Relaxed structures from a DFT study of interstitial Si in PdSi (Pnma)

They can include metastable forms and reference structures, such as a clean host or a free molecule. Learned potentials proposed many of the starting structures, and made any amorphous part.

A periodic cell (Pd48Si49), relaxed in r2SCAN:
97
Lattice="0 -10.3501 6.1305 0 10.3501 6.1305 -11.1664 0 -6.1305" pbc="T T T"
Pd -11.138 0.86 -4.956
Si -10.196 -2.587 -2.635
Si -10.19 0.843 -2.618
Si -10.202 4.325 -2.63
Pd -8.422 -4.272 -1.89
Pd -8.423 -0.9 -1.891
Pd -8.425 2.607 -1.9
Pd -5.708 -0.58 -1.291
Pd -5.61 2.599 -1.195
Si -7.211 -2.586 -0.486
Si -1.782 0.863 -0.456
Si -7.459 -6.062 -0.438
Si -7.461 0.889 -0.437
Si -7.423 4.31 -0.437
Pd -4.324 -2.584 -0.217
Si -9.352 -7.761 0.442
Si -9.347 -4.308 0.434
Si -9.348 -0.866 0.433
Si -3.768 -0.432 0.358
Si -9.352 2.587 0.441
Si -3.752 2.627 0.422
Si -9.355 6.043 0.439
Pd -5.569 4.287 1.129
Pd -5.571 -6.152 1.159
Pd -11.135 -6.028 1.169
Pd -11.139 -2.587 1.165
Pd -11.135 0.853 1.169
Pd -5.572 0.979 1.159
Pd -11.137 4.314 1.175
Pd -11.139 7.763 1.168
Si -5.823 -2.586 1.606
Pd -8.35 -2.587 1.834
Pd -8.367 -9.492 1.9
Pd -8.363 -6.019 1.898
Pd -8.363 0.845 1.898
Pd -8.367 4.319 1.901
Pd -2.756 4.308 1.893
Pd -8.361 7.763 1.89
Pd -2.684 -2.595 1.951
Pd -2.724 0.935 1.966
Si -6.599 -7.8 2.635
Si -0.986 -4.309 2.629
Si -0.989 -0.867 2.627
Si -6.599 2.627 2.636
Si -0.938 2.603 2.638
Si -6.585 6.011 2.579
Si -6.586 9.515 2.578
Si -6.531 -4.502 2.704
Si -6.532 -0.671 2.705
Si -4.593 -9.392 3.419
Si -4.593 4.219 3.42
Si -4.611 -6.048 3.512
Si -10.177 -2.587 3.486
Si -10.202 0.85 3.501
Si -4.611 0.873 3.513
Si -10.189 4.333 3.513
Si -4.686 7.764 3.461
Si -4.496 -2.588 3.646
Pd -2.792 -7.755 4.247
Pd -8.399 -4.303 4.236
Pd -2.817 -4.348 4.25
Pd -8.399 -0.871 4.236
Pd -2.818 -0.829 4.247
Pd -8.425 2.57 4.231
Pd -2.792 2.582 4.247
Pd -2.797 6.039 4.194
Pd -2.797 9.487 4.192
Pd -5.705 5.759 4.84
Pd -5.61 2.577 4.936
Pd -0.022 -7.76 4.967
Pd -5.599 -4.319 4.999
Pd -0.014 -4.294 4.966
Pd -5.6 -0.856 4.999
Pd -0.015 -0.88 4.965
Pd -0.022 2.585 4.967
Pd -0.025 6.043 4.961
Si -1.791 -6.036 5.702
Si -7.408 -2.587 5.688
Si -1.818 -2.587 5.694
Si -7.423 0.866 5.693
Si -1.792 0.861 5.701
Si -1.783 4.313 5.676
Si -1.769 7.762 5.686
Si -3.766 5.615 6.494
Si -3.757 -4.319 6.581
Si -9.355 -0.867 6.57
Si -3.756 -0.856 6.58
Si -3.752 2.55 6.553
Pd -5.579 -2.587 7.291
Pd -5.57 0.889 7.259
Pd -2.795 -2.587 8.022
Pd -2.756 0.868 8.023
Pd -2.724 4.241 8.097
Si -0.965 -4.302 8.752
Si -0.965 -0.872 8.752
Si -0.938 2.572 8.769
Pd -0.025 -0.867 11.091

A periodic cell (Pd48Si49), relaxed in r2SCAN:
97
Lattice="0 -10.3501 6.1305 0 10.3501 6.1305 -11.1664 0 -6.1305" pbc="T T T"
Pd -11.137 0.872 -4.98
Si -10.172 -2.573 -2.619
Si -10.199 0.869 -2.624
Si -10.233 4.298 -2.623
Pd -8.379 -4.331 -1.883
Pd -8.387 -0.843 -1.894
Pd -8.419 2.574 -1.887
Pd -11.161 -4.296 -1.174
Pd -5.621 2.587 -1.174
Pd -5.577 -0.904 -1.1
Si -7.424 -6.077 -0.462
Si -7.486 -2.594 -0.457
Si -1.805 0.864 -0.46
Si -7.397 0.875 -0.432
Si -7.419 4.321 -0.449
Si -9.365 -7.821 0.399
Si -9.367 -4.338 0.445
Si -9.357 -0.839 0.434
Si -3.663 -0.816 0.412
Si -9.343 2.597 0.434
Si -3.751 2.607 0.423
Si -9.364 6.041 0.467
Pd -5.624 -6.205 1.101
Pd -5.543 0.984 1.147
Pd -5.569 4.298 1.146
Pd -11.148 -6.04 1.162
Si -5.825 -2.171 1.176
Pd -11.13 0.877 1.183
Pd -11.13 4.33 1.162
Pd -11.084 7.754 1.162
Pd -8.353 -9.493 1.913
Pd -8.42 -6.136 1.888
Pd -8.425 -2.591 1.878
Pd -2.577 -2.407 1.914
Pd -8.356 0.868 1.899
Pd -2.755 0.889 1.878
Pd -8.345 4.314 1.899
Pd -2.769 4.313 1.89
Pd -8.338 7.762 1.918
Pd -4.71 -3.955 2.261
Si -6.917 -4.406 2.523
Si -0.929 -4.307 2.627
Si -0.894 -0.819 2.639
Si -6.578 2.607 2.626
Si -0.969 2.587 2.622
Si -6.554 6.024 2.605
Si -6.573 -7.795 2.65
Si -6.563 -0.644 2.727
Si -6.542 9.476 2.654
Si -4.627 -9.515 3.526
Si -4.606 -6.149 3.482
Si -10.246 -2.579 3.494
Si -10.205 0.851 3.504
Si -4.611 0.89 3.479
Si -10.19 4.321 3.501
Si -4.598 4.266 3.465
Si -4.627 7.732 3.491
Si -4.259 -2.462 3.953
Pd -2.807 -7.767 4.229
Pd -8.416 -0.876 4.24
Pd -8.419 2.568 4.218
Pd -2.807 2.564 4.221
Pd -2.804 6.067 4.151
Pd -2.825 9.467 4.214
Pd -2.739 -4.364 4.264
Pd -8.456 -4.296 4.265
Pd -2.737 -0.685 4.263
Pd -5.607 2.566 4.931
Pd -5.578 5.934 4.91
Pd -0.029 -7.758 4.952
Pd -5.626 -4.36 4.956
Pd -0.003 -0.86 4.972
Pd -5.613 -0.824 4.994
Pd -0.028 2.593 4.977
Pd -0.036 6.034 4.953
Si -1.803 -6.072 5.706
Si -7.409 -2.594 5.697
Si -1.825 -2.552 5.671
Si -7.431 0.861 5.713
Si -1.797 4.292 5.663
Si -1.806 7.766 5.708
Si -1.796 0.934 5.768
Si -3.595 5.928 6.398
Si -3.781 -4.32 6.556
Si -9.346 -0.867 6.574
Si -3.757 -0.83 6.596
Si -3.773 2.568 6.564
Pd -5.568 -2.592 7.282
Pd -0.004 -2.581 7.292
Pd -5.571 0.851 7.313
Pd -2.789 -2.581 7.998
Pd -2.74 4.261 8.025
Pd -2.778 0.865 8.061
Si -0.963 -4.309 8.73
Si -0.983 -0.855 8.751
Si -0.964 2.603 8.753
Pd -0.03 -0.866 11.09

A periodic cell (Pd48Si49), relaxed in r2SCAN:
97
Lattice="0 -10.3501 6.1305 0 10.3501 6.1305 -11.1664 0 -6.1305" pbc="T T T"
Si -10.085 2.587 -3.638
Si -10.193 -2.629 -2.634
Si -10.204 0.542 -2.516
Si -10.203 4.632 -2.516
Pd -8.397 -4.326 -1.907
Pd -8.378 -0.914 -1.88
Pd -8.337 2.589 -1.894
Pd -5.613 -0.861 -1.172
Pd -5.58 2.587 -1.152
Si -7.383 -6.033 -0.451
Si -1.835 0.845 -0.451
Si -7.397 -2.617 -0.416
Si -7.402 0.846 -0.441
Si -7.402 4.329 -0.44
Si -9.213 -7.762 0.235
Si -9.341 -4.284 0.415
Si -3.785 -0.885 0.418
Si -9.363 2.587 0.434
Si -3.76 2.587 0.444
Si -9.353 -0.881 0.462
Si -9.353 6.055 0.463
Pd -0.006 0.76 1.127
Pd -5.55 -6.04 1.167
Pd -11.152 -2.631 1.202
Pd -5.561 -2.592 1.17
Pd -11.151 0.857 1.151
Pd -5.564 0.856 1.164
Pd -11.151 4.317 1.151
Pd -5.564 4.319 1.164
Pd -11.152 7.805 1.202
Pd -8.354 -9.523 1.898
Pd -8.354 -6 1.897
Pd -8.343 -2.57 1.908
Pd -2.782 -2.583 1.907
Pd -2.799 0.811 1.897
Pd -8.362 0.851 1.876
Pd -8.362 4.323 1.877
Pd -2.799 4.363 1.898
Pd -8.343 7.745 1.908
Si -1.25 2.587 2.491
Si -6.477 -7.763 2.648
Si -6.546 -4.314 2.625
Si -0.98 -4.31 2.616
Si -6.552 -0.865 2.628
Si -6.528 2.587 2.598
Si -6.552 6.039 2.628
Si -6.546 9.489 2.625
Si -0.991 -0.876 2.673
Si -4.603 -9.49 3.506
Si -4.603 -6.036 3.506
Si -4.62 -2.587 3.508
Si -10.193 -2.547 3.496
Si -4.637 0.845 3.505
Si -10.203 0.861 3.48
Si -10.203 4.313 3.48
Si -4.637 4.33 3.505
Si -4.62 7.762 3.508
Pd -8.366 2.587 4.134
Pd -2.794 -7.763 4.245
Pd -2.825 -4.313 4.22
Pd -8.397 -0.849 4.224
Pd -2.825 9.487 4.22
Pd -8.377 -4.26 4.251
Pd -2.832 -0.863 4.253
Pd -2.833 2.587 4.255
Pd -2.831 6.038 4.253
Pd -0.027 -4.309 4.945
Pd -0.009 2.587 4.922
Pd -0.003 -7.764 4.954
Pd -5.612 -4.314 4.959
Pd -5.608 -0.869 4.974
Pd -5.596 2.587 4.959
Pd -5.607 6.043 4.973
Pd -0.069 -0.994 5.062
Pd -0.069 6.169 5.062
Si -1.836 -6.022 5.68
Si -7.397 -2.558 5.715
Si -1.856 -2.62 5.715
Si -7.383 0.857 5.68
Si -1.809 0.87 5.692
Si -1.809 4.305 5.692
Si -1.856 7.794 5.714
Si -3.785 -4.291 6.549
Si -9.341 -0.891 6.546
Si -3.763 -0.86 6.581
Si -3.768 2.587 6.587
Si -3.763 6.034 6.581
Pd -0.006 -5.937 7.256
Pd -5.561 -2.584 7.301
Pd -5.55 0.864 7.297
Pd -2.782 -2.593 8.037
Pd -2.763 0.865 8.032
Pd -2.763 4.309 8.032
Si -0.981 -0.866 8.746
Si -0.963 2.587 8.75
Si -0.99 -4.3 8.803
Pd -0.027 -0.868 11.075

A periodic cell (Pd48Si49), relaxed in r2SCAN:
97
Lattice="0 -10.3501 6.1305 0 10.3501 6.1305 -11.1664 0 -6.1305" pbc="T T T"
Pd -11.14 0.841 -4.943
Si -10.179 -2.596 -2.614
Si -10.182 0.832 -2.606
Si -10.238 4.296 -2.61
Pd -8.374 -4.264 -1.871
Pd -8.4 -0.921 -1.898
Pd -8.421 2.599 -1.89
Pd -5.628 -0.627 -1.359
Pd -5.595 2.562 -1.214
Pd -11.157 -4.297 -1.138
Si -7.416 -6.022 -0.4
Si -7.222 -2.592 -0.394
Si -7.468 0.895 -0.431
Si -1.799 0.871 -0.431
Si -7.414 4.279 -0.403
Si -3.469 -0.862 0.419
Si -9.37 2.605 0.446
Si -3.712 2.618 0.415
Si -9.37 -7.774 0.47
Si -9.319 -4.308 0.465
Si -9.293 -0.889 0.455
Si -9.377 6.029 0.475
Si -5.695 -1.177 0.927
Pd -5.545 -6.128 1.203
Pd -11.131 -6.034 1.18
Pd -11.125 -2.578 1.18
Pd -11.137 0.824 1.176
Pd -5.583 1.224 1.205
Pd -5.561 4.246 1.189
Pd -11.13 4.291 1.181
Pd -11.126 7.752 1.188
Pd -5.44 -3.368 1.314
Pd -8.362 -9.497 1.923
Pd -8.386 -6.06 1.934
Pd -2.719 -2.667 1.93
Pd -8.317 -2.633 1.893
Pd -8.417 0.909 1.936
Pd -2.749 0.891 1.929
Pd -8.365 4.327 1.935
Pd -2.739 4.308 1.906
Pd -8.343 7.741 1.903
Si -6.59 9.492 2.549
Si -6.578 -7.799 2.619
Si -0.976 -0.887 2.648
Si -0.952 2.578 2.634
Si -6.542 6.009 2.621
Si -0.945 -4.336 2.657
Si -6.618 2.679 2.747
Si -6.628 -4.559 2.845
Si -6.604 -0.451 2.845
Si -4.569 -9.394 3.39
Si -4.583 -6.066 3.53
Si -4.609 -2.712 3.547
Si -10.173 -2.601 3.502
Si -10.239 0.857 3.526
Si -10.185 4.336 3.539
Si -4.57 4.275 3.479
Si -4.622 7.776 3.519
Si -4.585 0.906 3.573
Pd -2.785 -7.77 4.229
Pd -2.817 -0.894 4.225
Pd -2.796 2.572 4.244
Pd -2.79 6.049 4.189
Pd -2.813 9.459 4.213
Pd -8.451 -4.34 4.295
Pd -2.795 -4.346 4.26
Pd -8.432 -0.869 4.279
Pd -8.442 2.606 4.288
Pd -5.581 5.941 4.894
Pd -0.03 -7.751 4.984
Pd -5.583 -0.939 4.964
Pd -0.003 -0.883 4.977
Pd -0.026 2.545 4.975
Pd -5.599 2.644 4.997
Pd -0.036 6.029 4.975
Pd -5.603 -4.386 5.071
Si -1.791 -6.038 5.712
Si -7.408 -2.612 5.709
Si -1.807 -2.597 5.701
Si -1.8 0.819 5.681
Si -7.426 0.876 5.719
Si -1.784 4.286 5.687
Si -1.807 7.729 5.713
Si -3.615 5.897 6.477
Si -3.744 -4.334 6.603
Si -9.355 -0.879 6.598
Si -3.747 -0.882 6.563
Si -3.747 2.576 6.574
Pd -5.56 0.85 7.237
Pd -5.56 -2.609 7.308
Pd -2.773 -2.591 8.025
Pd -2.743 0.854 8.008
Pd -2.72 4.259 8.052
Si -0.943 -4.299 8.751
Si -0.962 -0.884 8.767
Si -0.941 2.561 8.761
Pd -0.027 -0.885 11.101

A periodic cell (Pd48Si49), relaxed in r2SCAN:
97
Lattice="0 -10.3501 6.1305 0 10.3501 6.1305 -11.1664 0 -6.1305" pbc="T T T"
Si -10.233 1.7 -3.121
Si -10.18 -2.596 -2.702
Si -10.198 4.37 -2.708
Pd -8.311 2.726 -1.952
Pd -8.387 -4.293 -1.895
Pd -8.339 -0.993 -1.888
Pd -5.603 -0.848 -1.167
Pd -5.606 2.553 -1.164
Si -9.865 0.774 -1.124
Si -7.376 -6.036 -0.473
Si -1.858 0.852 -0.465
Si -7.377 -2.626 -0.383
Si -7.429 0.86 -0.427
Si -7.373 4.334 -0.385
Si -9.323 -7.72 0.352
Si -9.338 -4.312 0.41
Si -3.763 -0.86 0.43
Si -3.772 2.576 0.429
Si -9.344 6.045 0.448
Si -9.317 -1.02 0.55
Si -9.315 2.649 0.494
Pd -11.139 0.846 1.106
Pd -0.015 0.761 1.08
Pd -11.146 7.759 1.127
Pd -5.551 -6.034 1.156
Pd -11.143 -2.675 1.235
Pd -5.541 -2.583 1.184
Pd -5.57 0.853 1.176
Pd -5.547 4.301 1.177
Pd -11.141 4.365 1.229
Pd -8.312 -9.429 1.84
Pd -8.339 -6.007 1.838
Pd -2.762 -2.565 1.904
Pd -8.345 0.838 1.919
Pd -2.775 0.859 1.892
Pd -2.797 4.336 1.886
Pd -8.333 4.361 1.937
Pd -8.344 7.775 1.872
Pd -8.313 -2.692 1.974
Si -1.122 2.665 2.5
Si -6.465 -7.758 2.615
Si -6.523 -4.333 2.645
Si -0.985 -4.275 2.626
Si -6.548 -0.874 2.642
Si -6.544 2.583 2.628
Si -6.542 6.041 2.631
Si -6.551 9.479 2.616
Si -0.94 -0.892 2.652
Si -4.596 -9.503 3.496
Si -4.616 -6.046 3.509
Si -10.18 -2.631 3.539
Si -4.587 -2.58 3.513
Si -4.616 0.848 3.501
Si -10.194 0.851 3.492
Si -10.193 4.336 3.529
Si -4.616 4.322 3.517
Si -4.629 7.778 3.502
Pd -2.808 -7.757 4.223
Pd -2.828 -4.328 4.215
Pd -8.389 -0.882 4.231
Pd -2.795 -0.834 4.24
Pd -8.384 2.592 4.191
Pd -2.83 2.587 4.233
Pd -2.837 6.059 4.235
Pd -2.816 9.478 4.216
Pd -8.388 -4.367 4.258
Pd -0.029 -4.262 4.931
Pd -0.016 -7.778 4.951
Pd -5.6 -4.304 4.969
Pd -0.053 -1.149 5.025
Pd -5.598 -0.875 4.967
Pd -5.595 2.581 4.962
Pd -0.106 2.817 5.04
Pd -5.6 6.049 4.971
Pd -0.032 6.003 4.978
Si -1.82 -6.03 5.656
Si -7.403 -2.603 5.682
Si -1.885 -2.636 5.726
Si -7.378 0.861 5.652
Si -1.866 0.88 5.702
Si -1.877 4.361 5.73
Si -1.822 7.767 5.684
Si -3.771 -4.302 6.557
Si -9.333 -0.854 6.552
Si -3.761 -0.866 6.569
Si -3.768 2.589 6.577
Si -3.761 6.05 6.581
Pd -0.007 -5.944 7.233
Pd -5.564 -2.59 7.294
Pd -5.546 0.846 7.29
Pd -2.78 -2.58 8.037
Pd -2.753 0.86 8.035
Pd -2.77 4.306 8.036
Si -0.964 -0.883 8.743
Si -0.958 2.586 8.749
Si -0.997 -4.333 8.798
Pd -0.014 -0.887 11.055

A periodic cell (Pd48Si49), relaxed in r2SCAN:
97
Lattice="0 -10.3501 6.1305 0 10.3501 6.1305 -11.1664 0 -6.1305" pbc="T T T"
Pd -11.032 0.095 -4.829
Si -10.176 -2.603 -2.613
Si -10.202 0.75 -2.597
Si -10.178 4.368 -2.57
Pd -8.377 -4.307 -1.915
Pd -8.387 -0.883 -1.883
Pd -8.409 2.569 -1.918
Pd -5.583 -0.834 -1.151
Pd -5.596 2.58 -1.166
Si -7.393 4.282 -0.462
Si -7.392 -6.016 -0.444
Si -7.384 -2.576 -0.431
Si -7.399 0.865 -0.443
Si -9.061 -7.749 0.407
Si -9.304 -4.27 0.402
Si -9.34 2.58 0.42
Si -3.719 2.574 0.442
Si -9.339 6.039 0.431
Si -9.336 -0.871 0.46
Si -3.745 -0.846 0.453
Pd -11.152 4.312 1.093
Pd -5.566 -6.046 1.175
Pd -11.153 -2.641 1.176
Pd -5.558 -2.571 1.167
Pd -11.152 0.853 1.165
Pd -5.551 0.884 1.167
Pd -5.564 4.287 1.163
Pd -11.137 7.685 1.191
Pd -8.312 -9.554 1.918
Pd -8.342 -5.996 1.916
Pd -8.331 -2.58 1.894
Pd -2.812 -2.597 1.921
Pd -2.743 0.829 1.88
Pd -8.365 0.871 1.882
Pd -8.335 4.316 1.864
Pd -2.843 4.371 1.924
Pd -8.312 7.722 1.909
Si -6.569 -7.774 2.635
Si -6.544 -4.31 2.622
Si -1.004 -4.337 2.606
Si -6.535 -0.837 2.608
Si -6.554 2.579 2.624
Si -6.534 6.023 2.618
Si -6.538 9.477 2.644
Si -1.054 -1.096 2.833
Si -1.03 3.01 2.832
Si -10.161 4.419 3.377
Si -4.605 -9.484 3.504
Si -4.608 -6.056 3.512
Si -10.162 -2.613 3.467
Si -4.664 -2.592 3.507
Si -10.214 0.888 3.507
Si -4.599 0.862 3.49
Si -4.665 4.32 3.514
Si -4.611 7.799 3.526
Pd -2.826 -7.809 4.22
Pd -8.389 -4.316 4.232
Pd -2.847 -4.289 4.228
Pd -8.383 -0.838 4.176
Pd -8.405 2.571 4.201
Pd -2.8 9.547 4.246
Pd -2.877 -0.878 4.283
Pd -2.859 2.594 4.267
Pd -2.868 6.068 4.275
Pd -0.055 -7.515 4.758
Pd -0.021 -4.326 4.904
Pd -5.619 -4.343 4.963
Pd -5.629 -0.859 4.963
Pd -0.009 2.523 4.951
Pd -5.62 2.577 4.959
Pd -5.622 6.062 4.971
Pd -0.025 6.107 4.985
Pd -0.029 -0.923 5.058
Si -1.649 -9.48 5.724
Si -1.893 -5.992 5.687
Si -7.377 -2.602 5.675
Si -1.84 -2.608 5.715
Si -7.399 0.841 5.701
Si -1.834 0.851 5.697
Si -1.853 4.339 5.706
Si -1.842 7.79 5.718
Si -9.207 -0.991 6.464
Si -3.796 -4.283 6.564
Si -3.803 -0.859 6.593
Si -3.782 2.583 6.586
Si -3.796 6.039 6.587
Si -0.121 -8.065 7.043
Pd -0.008 -5.664 7.323
Pd -5.556 -2.596 7.299
Pd -5.552 0.864 7.306
Pd -2.769 0.853 8.021
Pd -2.788 4.316 8.041
Pd -2.791 -2.561 8.053
Si -0.968 -0.879 8.739
Si -1.016 2.604 8.666
Si -1.044 -4.209 8.865
Pd -0.007 -0.947 11.012
